Relaxed structures from a DFT study of these cases:
- a Ga vacancy with added 3 H near the interface of amorphous Al2O3 on amorphous InGaZnO4
- a Ga vacancy near the interface of amorphous Al2O3 on amorphous InGaZnO4

They can include metastable forms and reference structures, such as a clean host or a free molecule. Learned potentials proposed many of the starting structures, and made any amorphous part.

A periodic cell (Al52Ga19H3In20O158Zn20, charge +4, net moment 2 μB), relaxed in r2SCAN:
272
Lattice="11 0 0 0 11 0 0 0 25.6374" pbc="T T T"
O 7.538 9.482 0.229
O 0.264 9.921 0.241
Ga 8.302 3.741 0.277
In 2.583 3.908 0.537
Zn 6.94 0.263 0.667
Zn 3.552 0.508 0.676
O 5.688 7.189 0.681
Ga 5.69 5.292 1.042
In 9.392 9.088 0.99
O 9.021 5.269 1.145
In 3.565 7.483 1.073
O 5.823 3.225 1.165
In 10.977 6.125 1.17
O 1.391 7.715 1.176
O 3.842 5.35 1.401
O 9.095 2.609 1.54
Zn 10.98 2.895 1.632
O 3.3 9.871 1.705
O 0.452 0.974 1.759
O 3.156 2.144 1.754
Zn 1.437 9.652 1.816
O 0.992 4.405 2.241
O 5.771 0.261 2.359
O 8.77 10.615 2.396
Ga 5.612 2.089 2.519
O 9.677 7.55 2.482
O 6.409 5.543 2.827
Zn 8.463 5.865 2.909
Ga 10.335 0.309 3.031
O 4.29 7.705 3.068
Zn 8.709 2.887 3.36
Ga 2.804 1.987 3.529
O 0.378 9.738 3.478
In 4.263 9.876 3.541
O 7.05 2.107 3.751
O 1.024 6.639 3.795
Zn 4.936 4.704 3.856
Ga 10.744 7.972 3.916
O 4.549 2.691 3.955
Ga 1.425 4.814 4.012
In 7.37 10.927 4.041
In 6.104 7.343 4.124
Zn 2.868 7.092 4.189
O 9.45 4.383 4.312
O 10.012 1.479 4.416
O 2.957 0.415 4.516
O 6.046 9.39 4.46
O 1.646 2.945 4.563
O 3.219 5.174 4.637
O 8.053 6.865 4.769
Zn 1.503 10.049 5.041
O 2.947 8.793 5.11
Zn 10.77 3.178 5.345
Ga 5.869 2.443 5.394
O 6.265 4.263 5.39
O 8.788 10.053 5.365
O 10.733 8.166 5.734
O 6.706 0.916 5.92
In 8.272 5.033 5.876
O 0.866 4.799 6.039
O 5.284 6.876 6.001
In 9.807 0.536 6.369
In 8.709 8.217 6.398
Zn 3.033 0.832 6.528
In 2.778 3.973 6.479
Zn 0.352 6.527 6.643
O 4.396 2.485 6.675
O 0.801 10.746 6.71
In 3.885 8.115 6.84
Zn 5.662 5.248 7.024
O 9.95 2.595 7.051
O 9.436 6.29 7.218
O 4.231 10.36 7.254
O 1.742 7.643 7.564
O 7.118 8.711 7.611
In 6.479 10.726 7.567
O 7.413 4.456 7.748
O 2.165 2.308 7.761
O 3.869 5.244 7.79
Ga 0.819 9.268 7.831
O 8.526 0.432 8.057
In 8.06 2.534 8.474
Ga 4.34 2.227 8.574
O 6.122 1.683 8.703
In 0.294 3.003 8.694
O 10.175 9.064 8.69
Zn 8.785 5.488 8.861
O 4.292 8.12 8.909
Ga 4.01 9.982 9.109
O 2.032 9.671 9.251
In 6.433 7.988 9.433
Zn 2.128 7.569 9.524
O 3.695 0.768 9.644
O 9.428 3.774 9.609
Ga 4.24 5.319 9.586
O 0.028 1.198 9.711
O 5.908 10.095 9.705
Zn 1.746 0.53 9.803
O 5.971 5.911 9.768
In 9.475 10.881 9.868
O 4.266 3.478 9.972
O 1.546 4.053 9.989
O 8.388 7.04 10.066
Ga 10.003 7.968 10.256
O 0.458 6.909 10.397
O 8.153 1.407 10.546
Zn 6.295 0.86 10.558
O 3.222 6.43 10.708
Ga 2.806 3.157 11.063
Zn 7.209 5.704 11.188
O 9.851 9.466 11.375
O 2.228 1.485 11.649
In 1.021 5.308 11.619
In 9.119 2.801 11.696
O 5.943 7.756 11.674
Zn 3.802 0.265 11.811
Ga 4.087 7.635 11.825
O 3.349 9.419 11.76
O 5.291 1.326 12.127
H 6.243 8.482 12.246
O 10.928 3.469 12.337
O 8.062 4.551 12.318
O 2.788 4.305 12.461
O 10.172 0.875 12.792
O 8.95 7.149 12.847
Ga 0.902 1.538 12.933
Ga 10.562 9.963 13.084
O 8.137 7.906 13.323
O 0.637 8.381 13.375
Ga 2.375 9.105 13.357
O 3.401 7.419 13.468
O 0.376 5.65 13.56
Ga 5.962 2.01 13.651
O 7.811 2.223 13.668
O 1.386 10.785 13.765
O 5.804 3.854 13.87
Zn 3.95 4.436 13.905
Al 7.677 4.158 14.018
H 7.361 9.994 14.062
Al 10.996 4.034 14.153
O 6.409 10.137 14.181
O 1.017 2.588 14.355
O 9.428 10.023 14.539
Al 0.529 7.049 14.557
H 5.946 8.262 14.697
O 9.346 3.838 14.844
In 9.235 1.163 14.889
O 7.387 5.675 14.997
O 3.076 9.309 15.087
O 5.308 1.486 15.339
O 4.084 5.755 15.409
Al 3.593 7.557 15.364
O 5.585 7.698 15.407
O 10.1 7.281 15.528
O 1.903 6.811 15.594
O 3.095 3.496 15.732
Al 1.896 10.481 15.682
Al 6.16 10.963 15.736
Al 5.792 5.765 15.877
O 0.633 4.332 16.016
Al 9.755 9.019 15.974
Al 1.354 2.566 16.107
Al 2.362 5.136 16.118
Al 8.552 6.553 16.098
O 7.799 0.366 16.277
O 2.236 1.066 16.257
O 0.39 9.716 16.341
O 10.503 1.948 16.437
Al 4.587 2.785 16.422
O 8.142 8.323 16.38
Al 9.741 3.617 16.706
O 5.743 4.134 16.736
O 5.469 9.815 16.863
Al 6.504 8.317 17.028
O 8.876 5.181 17.186
O 8.044 2.838 17.261
O 3.837 7.713 17.307
O 6.643 6.451 17.379
O 2.651 10.205 17.634
Al 7.247 4.35 17.657
Al 7.865 1.195 17.847
O 4.255 1.977 17.921
O 2.45 5.27 17.861
Al 4.106 9.351 17.885
O 1.511 2.644 18.031
Al 2.59 1.088 18.15
Al 0.895 9.627 18.085
Al 2.674 6.92 18.405
O 10.291 3.556 18.505
O 1.318 7.998 18.563
O 10.152 9.149 18.611
O 6.441 0.579 18.671
Al 10.859 1.841 18.716
Al 1.121 4.352 18.705
O 0.851 0.267 18.824
O 9.306 0.868 18.793
O 6.726 8.541 18.778
O 0.084 5.79 18.914
Al 7.18 6.821 19.202
Al 9.429 5.089 19.262
Al 10.657 7.487 19.314
O 7.443 4.781 19.353
O 8.915 6.869 19.358
Al 5.074 1.554 19.492
O 4.504 9.376 19.65
Al 9.438 10.349 19.7
Al 6.338 10.012 19.844
O 3.306 0.916 19.874
O 3.424 6.768 19.982
O 1.873 4.275 20.37
O 5.914 6.418 20.378
O 0.447 1.962 20.466
O 5.957 2.838 20.462
O 7.952 10.241 20.549
Al 0.955 0.233 20.743
Al 6.119 4.652 20.822
Al 4.815 7.799 20.771
O 5.522 0.392 20.901
O 2.041 9.791 20.86
O 9.767 4.72 20.968
O 0.088 7.501 21.035
Al 3.726 10.512 20.968
Al 2.933 5.508 21.112
O 10.421 10.42 21.111
Al 1.302 3.028 21.514
O 6.169 8.822 21.481
O 4.362 4.609 21.676
Al 6.576 1.688 21.83
Al 0.046 5.804 21.849
Al 1.644 8.203 21.796
O 3.586 8.264 22.034
O 1.806 6.312 22.201
Al 7.574 9.641 22.168
O 8.247 2.362 22.258
O 7.174 4.876 22.315
Al 8.857 4.208 22.409
O 2.691 2.475 22.521
O 0.984 0.512 22.557
O 0.448 4.011 22.665
O 3.847 10.948 22.776
Al 4.128 3.398 22.947
Al 10.595 10.267 22.893
O 6.972 0.13 23.033
O 9.049 9.097 23.012
O 5.595 2.426 23.143
O 9.765 5.94 23.116
Al 2.46 0.875 23.329
O 0.761 8.893 23.294
Al 6.574 5.779 23.719
O 5.013 6.455 23.661
Al 4.123 7.922 23.654
Al 9.267 7.473 23.766
Al 5.332 10.836 23.75
Al 8.683 1.715 23.867
O 9.989 0.545 24.215
O 9.323 3.538 24.219
O 7.572 7.181 24.213
O 5.332 9.136 24.269
Al 0.109 3.946 24.352
O 4.048 3.483 24.721
O 2.815 8.065 24.802
O 2.148 0.539 24.991
Al 5.702 2.637 25.02
Al 1.032 8.401 25.015
O 6.712 4.629 25.113
O 5.186 0.814 25.246
O 7.484 1.963 25.177
O 10.277 7.653 25.229
Al 6.527 8.224 25.205
O 1.017 5.142 25.261
O 0.619 2.59 25.367
Al 0.44 0.755 25.503

A periodic cell (Al52Ga19H3In20O158Zn20, charge +3, net moment 1 μB), relaxed in r2SCAN:
272
Lattice="11 0 0 0 11 0 0 0 25.6374" pbc="T T T"
O 7.561 9.521 0.205
O 0.294 9.94 0.22
Ga 8.318 3.764 0.287
In 2.606 3.924 0.564
O 5.696 7.221 0.648
Zn 6.973 0.294 0.702
Zn 3.587 0.504 0.697
In 9.416 9.125 0.966
Ga 5.7 5.329 1.053
O 9.053 5.282 1.144
In 3.6 7.541 1.075
O 1.42 7.738 1.146
O 5.833 3.253 1.179
In 0.011 6.144 1.196
O 3.852 5.4 1.382
O 9.106 2.624 1.54
Zn 10.985 2.889 1.639
O 3.328 9.856 1.713
O 0.477 0.972 1.763
O 3.219 2.143 1.78
Zn 1.455 9.67 1.809
O 1.036 4.371 2.23
O 5.766 0.275 2.357
O 9.662 7.571 2.427
O 8.791 10.643 2.373
Ga 5.611 2.107 2.535
O 6.423 5.618 2.816
Zn 8.438 5.923 2.884
Ga 10.358 0.308 3.049
O 4.341 7.744 3.1
Zn 8.726 2.94 3.368
O 0.376 9.708 3.45
Ga 2.845 1.944 3.55
In 4.322 9.888 3.562
O 7.091 2.1 3.709
O 1.005 6.643 3.663
Zn 4.999 4.752 3.897
Ga 10.679 7.945 3.895
O 4.574 2.693 4.009
Ga 1.438 4.826 3.991
Zn 2.838 7.127 4.091
In 7.417 10.952 4.059
O 9.511 4.412 4.308
In 6.14 7.369 4.272
O 10.037 1.495 4.41
O 2.947 0.33 4.477
O 6.094 9.419 4.484
O 1.712 2.933 4.578
O 3.24 5.216 4.582
O 8.153 6.955 4.76
Zn 1.53 9.813 5.01
Zn 10.799 3.181 5.323
O 6.441 4.297 5.264
O 3.002 8.638 5.303
O 8.883 10.07 5.326
Ga 5.948 2.511 5.395
O 10.832 8.146 5.694
O 6.668 0.933 5.883
O 0.899 4.829 5.949
In 8.317 5.127 5.858
O 5.372 6.692 6.088
In 9.884 0.523 6.384
In 2.808 3.962 6.396
Zn 2.768 0.677 6.527
In 8.85 8.333 6.555
O 0.936 10.744 6.629
Zn 0.32 6.483 6.666
O 4.71 3.042 6.822
In 3.675 7.509 6.95
O 10.135 2.55 7.047
Zn 5.671 4.991 7.097
O 9.447 6.314 7.254
O 4.244 10.694 7.303
In 6.429 10.748 7.538
O 7.11 8.753 7.573
O 2.352 2.276 7.681
O 7.513 4.391 7.715
O 3.602 5.445 7.735
O 1.583 7.556 7.714
Ga 0.803 9.273 7.793
O 8.481 0.506 7.976
O 10.054 9.256 8.284
Ga 4.291 2.159 8.497
In 8.034 2.509 8.508
O 6.086 1.65 8.732
In 0.334 2.908 8.73
O 4.275 8.155 8.829
Zn 8.851 5.459 8.892
Ga 3.985 9.988 9.014
In 6.368 7.934 9.322
O 1.97 9.618 9.263
Ga 4.058 5.336 9.519
O 5.843 5.816 9.517
O 9.453 3.713 9.62
O 3.646 0.74 9.714
O 0.029 1.078 9.658
Zn 1.774 7.627 9.706
O 5.872 10.047 9.715
In 9.447 10.745 9.725
O 4.228 3.496 9.865
Zn 1.721 0.414 9.979
O 1.577 3.948 9.998
O 8.248 6.949 10.087
O 8.176 1.298 10.536
Zn 6.289 0.813 10.55
O 0.208 6.809 10.588
O 3.074 6.476 10.668
Ga 2.903 3.066 11.063
Zn 6.978 5.579 11.074
Ga 9.661 7.641 11.082
O 9.873 9.461 11.345
In 1.044 5.19 11.627
O 5.854 7.469 11.555
O 2.229 1.45 11.707
In 9.073 2.746 11.694
Zn 3.884 0.228 11.771
Ga 4.022 7.628 11.794
O 3.317 9.419 11.763
O 5.258 1.434 12.078
O 7.925 4.494 12.237
H 6.456 7.967 12.152
O 10.871 3.457 12.355
O 2.858 4.264 12.425
O 10.186 0.868 12.81
O 8.932 7.253 12.871
Ga 0.906 1.531 12.978
O 7.88 8.024 13.121
Ga 10.529 9.976 13.075
O 0.629 8.396 13.343
Ga 2.369 9.134 13.371
O 3.388 7.438 13.462
O 0.434 5.626 13.564
Ga 6.003 1.836 13.694
O 7.846 2.207 13.666
H 7.17 10.239 13.818
O 1.375 10.79 13.817
O 5.796 3.727 13.924
Zn 3.974 4.338 13.92
Al 7.615 4.14 13.978
O 6.345 10.661 14.091
Al 10.959 4.041 14.156
O 1.019 2.624 14.365
Al 0.54 7.052 14.518
O 9.416 10.021 14.539
H 6.129 7.861 14.607
O 9.31 3.906 14.836
In 9.227 1.142 14.903
O 7.32 5.651 14.996
O 3.067 9.311 15.105
Al 3.587 7.553 15.335
O 4.063 5.742 15.387
O 5.608 7.663 15.398
O 5.291 1.528 15.451
O 10.128 7.274 15.505
O 1.895 6.828 15.588
Al 1.879 10.486 15.693
Al 6.167 0.037 15.827
O 3.067 3.5 15.762
Al 5.75 5.758 15.928
Al 9.752 8.998 15.944
O 0.604 4.344 16.04
Al 8.577 6.522 15.985
Al 1.333 2.58 16.122
Al 2.339 5.15 16.106
O 7.83 0.351 16.337
O 2.197 1.07 16.287
O 10.477 1.975 16.423
O 8.151 8.276 16.357
O 0.373 9.714 16.36
Al 4.561 2.814 16.473
Al 9.721 3.646 16.698
O 5.701 4.157 16.81
O 5.486 9.79 16.836
Al 6.527 8.299 17.022
O 8.858 5.217 17.17
O 8.026 2.866 17.263
O 3.847 7.714 17.285
O 6.593 6.45 17.428
Al 7.241 4.389 17.666
O 2.652 10.211 17.652
Al 7.87 1.232 17.875
O 2.441 5.287 17.852
Al 4.114 9.353 17.865
O 4.212 2.004 17.971
O 1.488 2.659 18.05
Al 0.89 9.636 18.101
Al 2.568 1.094 18.172
Al 2.681 6.933 18.393
O 10.27 3.576 18.508
O 1.322 8.004 18.567
O 6.421 0.602 18.656
Al 10.855 1.873 18.747
Al 1.114 4.375 18.7
O 10.159 9.164 18.653
O 0.845 0.284 18.835
O 9.306 0.906 18.826
O 6.755 8.566 18.77
O 0.076 5.804 18.92
Al 7.188 6.841 19.205
Al 9.426 5.101 19.284
Al 10.656 7.499 19.328
O 7.463 4.784 19.37
O 8.917 6.879 19.396
Al 5.056 1.567 19.515
O 4.516 9.384 19.634
Al 9.449 10.377 19.718
Al 6.345 10.027 19.837
O 3.281 0.914 19.911
O 3.44 6.78 19.97
O 1.878 4.297 20.367
O 5.927 6.429 20.383
O 0.455 1.983 20.488
O 5.963 2.846 20.472
O 7.955 10.277 20.55
Al 0.976 0.253 20.755
Al 6.135 4.663 20.827
Al 4.831 7.81 20.762
O 5.523 0.399 20.9
O 2.036 9.791 20.857
O 9.789 4.719 20.982
O 0.096 7.506 21.045
Al 3.727 10.495 20.981
Al 2.949 5.523 21.103
O 10.429 10.457 21.129
Al 1.322 3.052 21.521
O 6.187 8.835 21.465
O 4.372 4.617 21.67
Al 6.587 1.699 21.839
Al 1.65 8.215 21.795
Al 0.065 5.812 21.86
O 3.607 8.303 22.018
O 1.833 6.335 22.198
Al 7.583 9.66 22.165
O 8.257 2.38 22.266
O 7.186 4.891 22.322
Al 8.867 4.226 22.421
O 2.71 2.495 22.527
O 1.013 0.522 22.57
O 0.486 4.041 22.68
O 3.862 10.962 22.784
Al 10.611 10.288 22.904
O 6.98 0.149 23.027
Al 4.144 3.42 22.957
O 9.059 9.116 23.008
O 9.776 5.955 23.116
O 5.606 2.443 23.152
Al 2.486 0.898 23.341
O 0.773 8.905 23.288
O 5.027 6.473 23.619
Al 4.146 7.946 23.64
Al 6.586 5.801 23.724
Al 9.285 7.492 23.764
Al 5.348 10.862 23.759
Al 8.702 1.74 23.876
O 10.005 0.565 24.218
O 9.344 3.556 24.219
O 7.588 7.203 24.208
O 5.357 9.157 24.251
Al 0.131 3.966 24.366
O 4.061 3.501 24.73
O 2.843 8.096 24.785
O 2.184 0.567 25.006
Al 5.715 2.657 25.036
Al 1.056 8.411 25.008
O 6.724 4.656 25.121
O 7.498 1.989 25.181
O 10.297 7.673 25.22
Al 6.553 8.259 25.197
O 5.207 0.833 25.253
O 1.034 5.16 25.274
O 0.637 2.602 25.371
Al 0.47 0.771 25.509

A periodic cell (Al52Ga19H3In20O158Zn20, charge +4), relaxed in r2SCAN:
272
Lattice="11 0 0 0 11 0 0 0 25.6374" pbc="T T T"
O 7.54 9.484 0.227
O 0.266 9.923 0.237
Ga 8.304 3.743 0.275
In 2.585 3.911 0.537
Zn 6.942 0.266 0.664
Zn 3.553 0.514 0.674
O 5.689 7.191 0.676
Ga 5.692 5.294 1.037
In 9.395 9.092 0.988
O 9.025 5.271 1.14
In 3.567 7.486 1.069
O 5.824 3.228 1.16
In 10.982 6.128 1.17
O 1.394 7.718 1.174
O 3.845 5.352 1.402
O 9.098 2.611 1.537
Zn 10.984 2.897 1.631
O 3.303 9.875 1.699
O 0.453 0.976 1.757
O 3.153 2.148 1.751
Zn 1.44 9.657 1.812
O 0.995 4.408 2.242
O 5.774 0.264 2.356
O 8.773 10.618 2.393
Ga 5.617 2.092 2.515
O 9.683 7.552 2.478
O 6.413 5.547 2.818
Zn 8.465 5.87 2.901
Ga 10.336 0.312 3.031
O 4.293 7.709 3.062
Zn 8.717 2.89 3.359
Ga 2.807 1.995 3.527
O 0.381 9.741 3.474
In 4.267 9.882 3.534
O 7.055 2.111 3.745
Zn 4.934 4.71 3.844
O 1.029 6.641 3.794
O 4.553 2.696 3.947
Ga 10.75 7.974 3.912
Ga 1.428 4.816 4.014
In 7.375 10.933 4.04
In 6.108 7.349 4.113
Zn 2.873 7.095 4.188
O 9.463 4.385 4.308
O 10.016 1.481 4.417
O 2.962 0.423 4.511
O 6.048 9.396 4.456
O 1.649 2.95 4.564
O 3.222 5.178 4.639
O 8.056 6.868 4.756
Zn 1.508 10.057 5.032
O 2.95 8.801 5.099
Zn 10.777 3.179 5.348
Ga 5.87 2.451 5.388
O 6.27 4.27 5.373
O 8.794 10.06 5.362
O 10.738 8.17 5.73
O 6.715 0.93 5.916
In 8.277 5.036 5.864
O 0.873 4.804 6.048
O 5.28 6.878 5.986
In 9.814 0.536 6.373
In 8.711 8.219 6.387
Zn 3.032 0.844 6.523
In 2.786 3.99 6.492
Zn 0.351 6.533 6.645
O 4.398 2.495 6.669
O 0.816 10.757 6.704
In 3.897 8.134 6.826
Zn 5.663 5.249 7.003
O 9.957 2.596 7.052
O 9.432 6.291 7.208
O 4.233 10.372 7.246
O 1.753 7.65 7.554
O 7.11 8.72 7.581
In 6.481 10.737 7.559
O 7.408 4.452 7.73
O 2.176 2.319 7.772
O 3.897 5.239 7.812
Ga 0.84 9.279 7.828
O 8.528 0.436 8.061
In 8.057 2.537 8.466
Ga 4.336 2.24 8.573
O 6.119 1.691 8.698
In 0.292 3.007 8.697
O 10.198 9.089 8.685
Zn 8.744 5.491 8.854
O 4.298 8.128 8.896
Ga 4.015 9.991 9.102
O 2.046 9.678 9.249
In 6.441 7.997 9.406
Zn 2.164 7.555 9.508
O 3.7 0.775 9.644
O 9.418 3.782 9.603
Ga 4.308 5.323 9.606
O 0.028 1.199 9.711
O 5.915 10.101 9.69
Zn 1.75 0.537 9.796
O 6.027 5.929 9.807
In 9.472 10.886 9.877
O 4.272 3.479 9.982
O 1.536 4.054 9.996
O 8.419 7.076 9.999
Ga 10.03 7.975 10.23
O 0.487 6.921 10.39
O 8.152 1.418 10.549
Zn 6.292 0.866 10.55
O 3.26 6.432 10.707
Ga 2.804 3.166 11.064
Zn 7.279 5.926 11.305
O 9.818 9.444 11.377
O 2.224 1.491 11.647
In 1.016 5.313 11.618
In 9.104 2.84 11.671
O 5.964 7.786 11.68
Zn 3.797 0.271 11.802
Ga 4.106 7.646 11.825
O 3.356 9.423 11.759
O 5.29 1.324 12.122
O 10.913 3.463 12.336
O 8.051 4.585 12.346
H 6.273 8.482 12.284
O 2.782 4.31 12.466
O 10.174 0.843 12.797
O 8.552 7.081 12.757
Ga 0.897 1.52 12.932
Ga 10.544 9.931 13.075
O 0.645 8.377 13.358
Ga 2.383 9.11 13.355
O 3.422 7.428 13.469
O 0.364 5.644 13.554
Ga 5.968 1.978 13.653
O 7.818 2.218 13.658
O 7.919 7.477 13.742
O 1.393 10.781 13.772
O 5.807 3.826 13.884
Zn 3.955 4.421 13.904
Al 7.667 4.125 14.027
Al 10.984 4.029 14.149
H 7.386 9.997 14.06
O 6.437 10.177 14.159
O 1.003 2.581 14.35
Al 0.529 7.047 14.54
O 9.399 9.978 14.523
H 5.983 8.136 14.67
O 9.333 3.849 14.85
In 9.241 1.137 14.875
O 7.366 5.662 15.019
O 3.073 9.306 15.092
O 5.312 1.474 15.346
O 4.072 5.747 15.408
Al 3.586 7.554 15.36
O 5.59 7.675 15.429
O 10.131 7.28 15.545
O 1.901 6.806 15.579
O 3.091 3.489 15.727
Al 1.891 10.483 15.675
Al 6.171 10.951 15.736
Al 5.76 5.771 15.924
O 0.628 4.327 16.009
Al 9.755 9.01 15.977
Al 1.345 2.562 16.102
Al 2.353 5.131 16.109
Al 8.582 6.559 16.075
O 7.811 0.359 16.28
O 2.23 1.065 16.259
O 0.38 9.73 16.34
O 10.491 1.946 16.426
Al 4.582 2.775 16.419
O 8.158 8.306 16.423
Al 9.727 3.612 16.704
O 5.736 4.13 16.746
O 5.478 9.804 16.862
Al 6.513 8.309 17.045
O 8.863 5.187 17.174
O 8.034 2.841 17.262
O 3.833 7.711 17.302
O 6.613 6.443 17.413
O 2.65 10.205 17.636
Al 7.242 4.355 17.667
Al 7.865 1.196 17.846
O 4.249 1.975 17.921
O 2.444 5.27 17.852
Al 4.106 9.349 17.879
O 1.502 2.644 18.029
Al 2.584 1.087 18.15
Al 0.893 9.63 18.084
Al 2.67 6.919 18.4
O 10.281 3.557 18.501
O 1.315 7.997 18.556
O 10.153 9.15 18.617
O 6.439 0.579 18.668
Al 10.857 1.844 18.722
Al 1.119 4.353 18.7
O 0.85 0.269 18.825
O 9.304 0.872 18.796
O 6.729 8.541 18.792
O 0.079 5.789 18.91
Al 7.181 6.82 19.215
Al 9.428 5.088 19.272
Al 10.656 7.487 19.314
O 7.449 4.777 19.363
O 8.915 6.867 19.37
Al 5.071 1.554 19.491
O 4.503 9.377 19.646
Al 9.437 10.351 19.702
Al 6.337 10.014 19.847
O 3.302 0.916 19.875
O 3.426 6.767 19.975
O 1.872 4.277 20.366
O 5.914 6.416 20.388
O 0.446 1.965 20.468
O 5.955 2.838 20.46
O 7.951 10.248 20.552
Al 0.956 0.234 20.744
Al 6.118 4.649 20.827
Al 4.815 7.8 20.769
O 5.52 0.393 20.899
O 2.039 9.79 20.858
O 9.774 4.714 20.972
O 0.092 7.498 21.033
Al 3.724 10.51 20.966
Al 2.935 5.51 21.108
O 10.42 10.422 21.112
Al 1.304 3.031 21.512
O 6.168 8.825 21.481
O 4.361 4.608 21.674
Al 6.576 1.687 21.829
Al 1.645 8.204 21.795
Al 0.05 5.802 21.853
O 3.587 8.265 22.031
O 1.811 6.314 22.199
Al 7.574 9.643 22.169
O 8.247 2.362 22.256
O 7.176 4.875 22.316
Al 8.857 4.207 22.411
O 2.694 2.475 22.518
O 0.986 0.512 22.556
O 0.458 4.016 22.667
O 3.847 10.947 22.775
Al 4.128 3.399 22.946
Al 10.596 10.268 22.894
O 6.971 0.131 23.032
O 9.049 9.098 23.011
O 5.595 2.428 23.141
O 9.767 5.941 23.116
Al 2.462 0.876 23.328
O 0.762 8.893 23.291
Al 6.575 5.782 23.718
O 5.013 6.455 23.657
Al 4.125 7.923 23.651
Al 5.331 10.837 23.749
Al 9.269 7.475 23.765
Al 8.684 1.716 23.865
O 9.99 0.546 24.214
O 9.326 3.539 24.215
O 7.573 7.184 24.21
O 5.333 9.137 24.267
Al 0.112 3.949 24.352
O 4.049 3.485 24.719
O 2.817 8.065 24.798
O 2.15 0.542 24.99
Al 5.703 2.638 25.017
Al 1.034 8.402 25.014
O 6.715 4.632 25.11
O 5.187 0.816 25.244
O 7.485 1.966 25.175
O 10.279 7.655 25.228
Al 6.529 8.227 25.203
O 1.02 5.145 25.26
O 0.62 2.592 25.366
Al 0.441 0.758 25.502
